Relaxed structures: amorphous Zn54In30Si10Ga6 oxide

A learned potential made each cell by melting and quenching, and DFT then relaxed it at 0 K.

A cell of the glass, with its volume free (Ga3In13O56Si4Zn24), relaxed in r2SCAN+rVV10:
100
Lattice="11.002 0 0 0 11.002 0 0 0 11.002" pbc="T T T"
Zn 9.147 8.388 0.244
O 3.009 2.417 0.629
Ga 1.284 8.245 0.73
O 0.482 4.194 0.843
Zn 4.195 7.53 0.781
O 6.012 6.814 0.862
O 7.504 3.893 0.959
In 1.757 0.605 1.095
In 5.428 4.791 1.077
O 10.705 1.217 1.167
O 8.936 6.487 1.253
O 6.59 1.34 1.444
O 3.57 5.602 1.537
Zn 4.596 1.736 1.626
O 3.793 10.993 1.564
O 1.308 9.702 1.83
In 2.29 3.918 1.932
O 8.281 9.018 1.881
O 1.168 6.963 2.104
Zn 7.347 7.232 2.169
In 7.078 10.569 2.324
Zn 10.694 2.571 2.489
In 10.475 5.935 2.487
O 3.926 8.519 2.538
O 5.124 3.361 2.669
In 7.266 2.898 2.823
Si 3.871 10.114 2.948
O 1.623 2.077 2.965
In 2.942 6.782 3.375
O 9.049 1.995 3.503
O 5.339 10.6 3.515
O 10.507 4.249 3.62
Zn 1.194 9.338 3.714
O 2.416 4.776 3.894
O 6.962 7.617 3.981
Zn 8.89 8.697 3.972
O 2.781 10.593 4.062
O 9.688 6.93 4.228
O 4.815 6.049 4.256
O 7.809 10.343 4.284
Zn 9.449 0.403 4.411
Zn 4.303 4.14 4.357
O 10.513 9.814 4.431
O 7.369 3.805 4.645
O 1.916 7.891 4.779
In 2.079 1.472 4.928
Si 5.741 7.203 4.956
Zn 0.959 4.632 5.1
In 9.322 3.315 5.286
O 3.773 2.615 5.386
O 4.854 8.519 5.405
In 6.125 10.235 5.488
O 0.433 2.888 5.739
Si 9.773 6.65 5.838
Zn 6.864 4.895 6.11
O 0.308 6.171 6.226
O 9.516 0.549 6.339
O 8.893 5.358 6.33
O 6.254 6.682 6.42
Zn 10.577 9.901 6.416
Ga 1.583 7.593 6.55
O 9.302 8.039 6.545
O 5.985 0.945 6.643
O 1.622 0.645 6.796
Ga 4.783 2.345 6.888
O 5.635 3.918 7.197
O 9.128 2.912 7.426
O 6.569 9.402 7.433
In 0.034 1.786 7.538
O 2.962 6.879 7.471
O 0.816 8.969 7.484
In 4.757 7.992 7.583
Zn 8.371 1.078 7.875
Zn 8.179 8.487 7.97
Zn 9.065 4.663 8.228
Zn 2.604 0.078 8.395
O 3.971 1.701 8.469
O 4.048 9.78 8.465
In 5.639 0.021 8.592
O 10.027 0.214 8.803
Zn 5.721 4.811 8.841
O 4.972 6.608 9.223
Zn 0.347 9.643 9.241
O 7.585 5.347 9.323
O 7.151 1.134 9.373
Zn 2.862 6.421 9.363
O 0.442 2.69 9.477
O 2.12 4.637 9.727
O 10.308 5.054 9.707
Zn 3.384 2.996 9.806
O 7.883 8.492 9.807
O 1.529 0.037 10.026
Zn 6.697 7.064 9.995
Si 0.598 4.166 10.173
Zn 10.578 1.065 10.362
O 5.234 3.629 10.357
O 10.877 8.358 10.57
Zn 6.844 2.442 10.685
O 2.726 7.828 10.674
Zn 8.705 5.11 10.924

A cell of the glass, with its volume free (Ga2In14O58Si5Zn24), relaxed in r2SCAN+rVV10:
103
Lattice="10.7829 0 0 0 10.7829 0 0 0 10.7829" pbc="T T T"
In 6.36 4.343 0.18
O 1.823 4.523 0.188
O 7.576 0.31 0.31
In 4.15 1.206 0.303
Zn 2.535 8.978 0.262
In 8.809 2.018 0.478
Zn 0.878 0.923 0.724
O 7.424 8.04 0.906
O 5.388 2.736 1.12
Zn 3.943 6.109 1.304
O 8.087 3.865 1.358
O 2.436 1.985 1.576
O 5.863 6.006 1.616
O 3.043 7.722 1.791
O 1.417 10.099 1.757
O 4.631 10.586 1.823
Ga 1.921 3.76 1.899
O 10.215 1.588 2.01
In 9.548 5.243 2.138
In 6.844 10.271 2.122
Si 6.807 7.204 2.164
O 10.462 7.067 2.479
O 3.443 4.603 2.601
Zn 1.367 7.809 2.801
O 8.715 9.662 2.84
Zn 10.394 10.532 2.775
Zn 4.675 3.011 2.864
O 0.512 4.203 2.927
O 6.06 8.413 2.948
Zn 4.221 8.793 2.911
O 7.233 1.429 3.043
Zn 7.253 3.381 3.051
In 2.626 0.456 3.155
O 7.922 6.539 3.151
Zn 10.334 2.549 3.924
O 8.897 4.005 3.919
In 9.371 8.11 4.039
O 4.079 1.772 4.237
O 5.909 4.43 4.175
O 0.526 9.186 4.279
O 3.406 9.732 4.393
O 1.14 1.251 4.483
In 3.715 5.534 4.501
O 1.939 6.666 4.479
Si 7.641 1.057 4.59
Zn 0.451 5.441 4.722
O 9.243 0.975 4.793
O 6.699 10.55 4.944
In 7.794 5.342 5.102
O 4.581 7.291 5.062
Zn 4.782 0.022 5.326
O 9.66 6.419 5.331
Zn 2.196 8.466 5.348
O 7.036 2.25 5.538
Zn 5.287 3.163 5.601
Zn 10.595 10.525 5.647
In 2.386 2.316 5.747
O 0.485 3.79 5.732
O 3.539 4.014 5.839
O 9.105 9.127 6.02
O 7.058 7.187 6.097
Si 5.498 7.603 6.343
Zn 7.4 9.732 6.638
O 5.396 9.184 6.82
O 3.682 0.811 6.869
Zn 9.042 7.383 6.902
O 7.878 4.737 7.147
O 9.675 2.325 7.318
Si 0.116 3.385 7.27
O 2.446 8.499 7.276
In 7.615 2.597 7.531
O 5.622 3.338 7.623
O 4.986 6.707 7.641
O 0.412 10.508 7.589
O 1.469 2.543 7.678
Zn 6.112 5.182 7.898
O 7.766 0.464 7.974
Zn 4.415 2.036 8.188
In 3.809 9.901 8.243
Zn 9.661 0.607 8.331
O 10.538 4.58 8.311
Zn 0.703 8.758 8.308
Zn 3.147 7.075 8.503
O 2.454 5.27 8.646
O 9.954 7.459 8.563
Zn 1.413 1.047 8.828
O 7.247 8.787 9.025
Zn 8.741 4.734 9.08
O 5.203 0.483 9.309
Zn 5.793 7.531 9.546
Ga 6.909 10.552 9.484
O 3.375 2.769 9.65
O 7.775 3.097 9.649
O 7.002 5.931 9.604
In 0.611 5.953 9.665
O 4.133 8.387 9.734
Si 3.052 4.344 9.846
O 2.585 0.004 9.95
O 1.478 7.813 9.857
O 10.467 1.266 10.016
In 8.584 7.504 10.131
O 4.372 5.127 10.404
O 9.617 5.721 10.747

A cell of the glass, with its volume free (Ga3In13O56Si4Zn24), relaxed in r2SCAN+rVV10:
100
Lattice="10.7486 0 0 0 10.7486 0 0 0 10.7486" pbc="T T T"
O 10.463 0.674 0.048
O 6.042 8.092 0.006
O 9.994 4.764 0.18
O 0.752 8.624 0.252
In 3.735 3.074 0.409
O 3.198 7.641 0.394
In 5.02 6.386 0.457
O 2.034 1.843 0.797
O 6.808 5.193 0.99
Ga 7.329 3.185 1.15
Zn 6.725 9.531 1.057
Zn 9.797 8.216 1.49
Zn 9.302 0.422 1.561
O 5.479 2.601 1.56
O 3.906 4.869 1.637
O 1.153 5.988 1.587
Ga 1.811 7.796 1.666
Si 10.321 4.968 1.78
O 7.849 1.618 2.149
O 8.446 9.503 2.082
O 8.81 4.017 2.306
O 0.569 3.845 2.506
O 9.575 6.329 2.513
Ga 2.249 4.795 2.564
Zn 1.443 1.892 2.712
O 5.796 10.033 2.778
Zn 6.117 1.179 2.912
O 0.533 8.446 2.871
In 7.578 5.717 2.955
O 10.486 0.956 3.074
Zn 4.798 3.715 3.195
O 3.218 7.977 3.163
Zn 9.24 2.416 3.429
O 2.437 0.25 3.572
O 2.885 3.103 3.567
Zn 4.047 9.706 3.552
In 7.642 9.268 3.994
O 6.154 4.734 4.08
O 6.938 7.35 4.051
O 2.728 5.624 4.16
Zn 10.492 7.119 4.227
In 0.555 10.104 4.164
O 5.374 2.065 4.487
Si 3.011 7.159 4.572
O 9.611 8.862 4.819
In 3.468 1.425 5.025
O 8.456 2.654 5.161
Zn 1.829 4.109 5.233
O 0.149 5.486 5.162
O 0.553 2.639 5.394
O 1.707 7.792 5.387
Zn 9.835 3.961 5.648
O 4.211 7.304 5.629
O 4.045 10.14 5.553
O 7.269 10.352 5.679
In 6.54 3.369 5.753
In 6.06 6.387 5.753
O 7.913 5.345 6.116
O 0.784 10.325 6.302
Zn 8.232 1.056 6.351
Zn 2.517 9.375 6.513
Zn 5.667 9.855 6.641
O 5.212 4.633 6.682
Zn 9.759 9.08 6.69
O 2.884 1.909 6.95
O 2.212 4.746 7.014
In 1.072 6.437 6.966
In 0.759 1.576 7.137
O 9.76 7.017 7.109
Si 8.76 5.776 7.444
O 6.208 8.023 7.357
O 7.016 2.218 7.474
O 9.513 1.254 7.795
O 9.67 4.413 7.788
Zn 4.454 7.552 8.025
In 3.835 4.161 8.139
O 2.679 8.283 8.082
Zn 3.578 0.854 8.404
O 5.136 10.547 8.372
Zn 8.628 2.947 8.503
O 9.334 9.15 8.51
O 7.785 6.108 8.692
O 0.807 6.321 9.044
O 0.789 2.404 9.144
In 6.325 1.296 9.248
O 4.417 6.005 9.203
In 7.404 8.316 9.16
O 4.519 2.441 9.331
Zn 9.258 0.112 9.381
O 2.048 0.186 9.462
Zn 0.54 4.344 9.474
Zn 10.4 7.773 9.555
Zn 2.267 9.021 9.831
O 2.52 4.277 9.941
Zn 2.482 6.221 9.978
O 7.647 2.747 10.145
O 7.45 10.46 10.125
Si 1.136 1.287 10.29
Zn 8.314 5.693 10.514
O 8.824 7.567 10.685

A cell of the glass, with its volume free (Ga3In13O55Si4Zn23), relaxed in r2SCAN+rVV10:
98
Lattice="10.8954 0 0 0 10.8954 0 0 0 10.8954" pbc="T T T"
In 8.213 4.567 0.132
Zn 6.234 9.693 0.147
O 6.14 5.409 0.283
O 10.774 7.508 0.334
O 2.042 4.197 0.534
O 5.04 8.25 0.467
O 10.076 3.689 0.583
Zn 3.203 8.1 0.572
O 9.68 0.356 1.146
O 4.653 2.597 1.063
O 7.408 2.848 1.186
In 8.926 8.012 1.356
O 2.182 1.126 1.584
O 8.837 5.906 1.617
O 3.429 6.094 1.628
In 0.613 10.365 1.739
O 5.916 10.788 1.723
In 5.44 6.669 1.802
Si 2.439 4.872 2
O 2.104 8.78 1.992
Zn 0.781 7.352 2.125
Zn 8.915 1.853 2.155
Zn 10.285 4.711 2.3
In 4.255 0.984 2.398
Zn 5.989 3.371 2.523
O 7.181 7.884 2.534
O 1.083 5.584 2.595
O 10.341 8.631 2.779
O 2.829 3.695 3.055
O 10.306 2.994 3.22
O 6.081 5.17 3.227
In 1.281 2.187 3.282
Zn 7.817 6.071 3.26
In 5.892 9.407 3.303
O 0.451 0.216 3.733
O 4.727 7.607 3.674
Zn 3.015 8.454 3.698
O 3.897 10.324 3.722
O 5.337 2.097 3.901
O 8.267 1.629 4.149
O 9.363 5.401 4.265
Zn 0.113 9.053 4.561
Zn 9.725 0.55 4.856
Zn 9.224 3.225 4.911
O 2.201 1.825 5.095
In 5.368 6.179 5.091
O 6.628 9.97 5.08
Zn 6.629 1.033 5.16
O 1.884 8.871 5.19
In 4.066 2.863 5.433
O 7.43 6.813 5.38
In 2.735 10.729 5.457
Si 8.783 5.871 5.716
O 9.61 9.678 5.713
Zn 7.863 8.721 5.756
O 5.216 4.419 6.106
O 4.449 0.919 6.348
O 10.304 2.02 6.256
O 8.372 4.404 6.318
O 9.718 6.786 6.62
O 4.092 6.938 6.603
O 2.743 3.684 6.934
O 7.268 1.055 7.063
In 1.268 2.369 7.079
Zn 3.799 5.179 7.366
O 2.105 0.3 7.599
Zn 9.775 9.268 7.597
Zn 9.018 1.549 7.691
O 7.72 8.92 7.778
Zn 4.842 8 7.917
Ga 3.944 0.487 8.064
Zn 7.92 4.237 8.121
Ga 6.78 10.508 8.061
Zn 10.335 6.198 8.329
O 5.016 9.841 8.317
O 9.818 0.023 8.677
O 10.855 8.108 8.661
O 5.964 6.629 8.819
O 0.629 4.839 8.901
O 9.088 2.947 9.029
Zn 0.798 0.203 9.098
O 6.349 3.878 9.236
Zn 7.71 7.514 9.184
O 8.607 5.785 9.295
O 1.143 2.138 9.421
O 3.972 5.025 9.382
O 4.209 1.491 9.551
Si 5.546 5.289 9.659
O 6.978 0.309 9.85
Ga 10.711 3.432 9.806
Zn 2.15 5.493 9.895
O 2.177 7.454 9.959
Si 0.736 8.239 10.064
Zn 8.888 10.747 10.39
In 6.095 2.09 10.493
O 1.021 9.801 10.503
O 8.034 8.86 10.612
In 2.8 2.369 10.812

A cell of the glass, with its volume free (Ga3In13O58Si5Zn24), relaxed in r2SCAN+rVV10:
103
Lattice="10.8893 0 0 0 10.8893 0 0 0 10.8893" pbc="T T T"
O 1.623 3.357 0.281
O 1.328 6.373 0.414
In 3.479 6.877 0.51
O 7.238 1.491 0.685
O 5.644 6.389 0.844
Zn 0.46 8.106 0.928
Zn 4.019 10.284 1.001
O 10.589 0.025 1.139
O 8.193 4.992 1.204
Zn 5.962 8.274 1.302
Zn 2.673 1.945 1.356
O 4.283 3.195 1.418
Zn 1.383 4.895 1.544
Zn 8.927 0.96 1.724
O 3.901 8.469 1.726
O 9.682 7.451 1.764
Zn 5.795 1.936 1.902
Zn 6.66 5.488 2.21
O 3.059 5.705 2.441
O 4.636 0.443 2.59
Zn 9.438 4.535 2.596
O 1.275 8.59 2.559
O 9.185 2.605 2.731
Zn 8.533 8.62 2.839
O 6.694 8.971 2.809
Zn 0.654 10.426 2.755
O 1.766 1.183 2.936
O 0.467 4.242 3.025
Ga 4.086 4.276 2.968
Zn 0.16 2.281 3.171
O 8.703 10.583 3.411
In 2.946 7.648 3.484
O 6.708 2.055 3.637
O 5.653 4.974 3.728
Zn 0.014 7.884 3.927
In 6.495 10.773 3.854
O 3.573 3.099 4.271
In 3.267 0.847 4.394
O 8.694 4.928 4.388
O 9.129 7.579 4.492
Zn 1.333 4.779 4.61
O 1.393 6.723 4.703
O 3.253 9.47 4.73
O 0.154 9.838 4.655
O 10.338 1.751 4.89
Zn 5.382 2.694 4.933
In 8.361 2.828 4.914
O 4.431 7.163 5.024
Ga 9.519 0.043 5.118
Si 8.688 6.273 5.359
O 5.979 9.319 5.392
O 5.011 0.872 5.502
Ga 5.73 5.574 5.559
Si 4.484 8.712 5.576
O 7.827 0.64 5.903
O 7.224 6.481 5.982
O 6.567 3.603 6.128
O 1.473 3.817 6.174
O 2.249 0.92 6.5
In 1.185 10.048 6.462
O 9.79 6.059 6.564
Zn 0.736 6.597 6.578
In 0.408 2.186 6.769
O 10.254 0.188 6.997
O 9.362 3.065 6.986
In 6.088 10.67 6.98
O 4.733 5.233 7.081
O 4.12 8.888 7.147
Zn 2.988 4.275 7.201
O 0.949 8.32 7.479
Zn 8.751 1.228 7.674
O 2.16 6.002 7.674
In 5.792 3.051 8.011
Zn 9.41 4.725 7.953
In 3.951 7.017 8.103
O 5.127 0.895 8.483
O 3.644 3.041 8.574
O 7.182 9.874 8.585
In 3.02 1.01 8.677
O 7.537 2.003 8.871
O 1.488 10.308 8.918
O 0.912 1.941 9.041
O 5.809 7.492 9.001
Si 1.273 8.686 9.051
O 0.144 4.501 9.212
O 8.311 5.36 9.444
Zn 1.612 5.728 9.488
O 2.672 8.06 9.607
Si 6.567 8.797 9.632
O 3.661 5.573 9.849
Zn 6.529 0.601 9.949
O 6.011 3.925 9.939
Zn 6.302 5.835 9.893
O 10.87 8.308 9.965
Si 0.4 3.135 10.058
Zn 4.064 3.781 10.403
Zn 0.74 0.318 10.504
In 7.986 3.334 10.576
O 5.58 9.706 10.63
O 7.657 8.209 10.678
O 9.933 2.666 10.784
In 9.054 6.706 10.838
O 2.866 0.607 10.863

A cell of the glass, with its volume free (Ga2In14O56Si4Zn24), relaxed in r2SCAN+rVV10:
100
Lattice="10.7298 0 0 0 10.7298 0 0 0 10.7298" pbc="T T T"
O 8.275 1.175 0.016
O 4.017 6.966 0.025
Zn 0.004 7.59 0.036
O 10.61 9.458 0.08
O 1.524 6.286 0.2
O 5.365 9.641 0.215
O 0.597 1.556 0.298
O 5.51 2.588 0.297
O 9.737 4.103 0.338
O 3.067 0.46 0.416
Zn 5.786 7.601 0.665
Zn 7.046 10.449 0.802
Zn 1.356 10.387 0.908
In 2.469 2.42 1.019
O 7.209 6.369 1
Zn 9.657 2.294 1.073
Si 2.777 6.918 1.085
O 2.43 8.43 1.625
Zn 4.106 9.744 1.667
Zn 10.556 5.076 1.802
O 10.063 7.087 1.81
Si 5.486 2.542 1.891
Zn 9.877 9.109 2.028
O 1.208 3.74 2.064
O 8.096 9.778 2.33
O 6.079 1.075 2.409
O 3.941 2.771 2.445
O 3.081 5.987 2.394
O 6.359 3.727 2.586
Zn 7.354 5.452 2.628
O 5.351 8.14 2.621
O 0.558 10.305 2.757
O 9.499 1.937 2.967
O 9.142 4.971 3.33
O 3.456 10.503 3.281
Zn 6.992 8.597 3.497
In 7.926 0.698 3.683
In 2.276 4.206 3.69
Zn 9.748 6.736 3.754
In 4.395 6.761 3.889
In 2.008 9.194 3.874
Zn 0.268 1.06 4.029
Zn 5.008 0.395 4.061
Zn 8.95 3.335 4.254
O 6.321 5.92 4.259
O 0.412 7.89 4.436
In 5.768 3.803 4.631
O 3.919 4.785 4.749
O 8.363 7.843 4.667
O 7.299 2.343 4.834
O 1.432 2.495 4.842
O 6.52 10.131 4.797
O 2.994 7.709 5.123
O 9.47 0.138 5.164
O 1.091 5.285 5.214
O 4.703 1.794 5.385
Zn 9.804 9.019 5.374
O 1.7 10.452 5.661
Zn 7.066 6.879 5.789
Ga 1.4 6.993 5.88
In 2.8 1.492 6.077
O 9.545 3.006 6.109
Zn 0.599 3.753 6.238
Zn 3.606 5.202 6.603
Zn 6.825 10.188 6.645
Zn 6.139 2.007 6.66
O 6.313 3.966 6.685
Zn 9.264 1.174 6.788
O 5.122 6.543 6.925
O 0.166 8.115 6.973
Zn 8.368 4.037 7.129
O 3.109 3.382 7.232
O 8.031 5.941 7.181
O 7.806 8.603 7.408
In 1.336 9.768 7.619
O 7.496 1.126 7.71
O 2.255 6.268 7.663
Zn 9.303 7.306 7.736
Ga 6.236 5.369 8.004
O 2.456 0.838 8.117
O 10.407 0.375 8.217
O 0.274 3.703 8.177
O 5.654 9.65 8.214
O 4.895 1.977 8.604
In 4.006 7.267 8.634
Si 3.89 3.311 8.687
Si 6.879 8.68 8.786
O 2.878 8.984 8.791
O 4.647 4.739 8.879
In 0.914 1.947 9.04
O 7.484 4.163 9.018
In 1.104 5.258 9.176
O 6.279 7.2 9.205
O 9.984 6.46 9.348
In 4.101 10.644 9.39
In 6.905 2.211 9.561
O 2.643 3.301 9.794
Zn 9.337 10.501 9.77
O 7.848 9.24 9.945
In 8.398 5.472 10.375
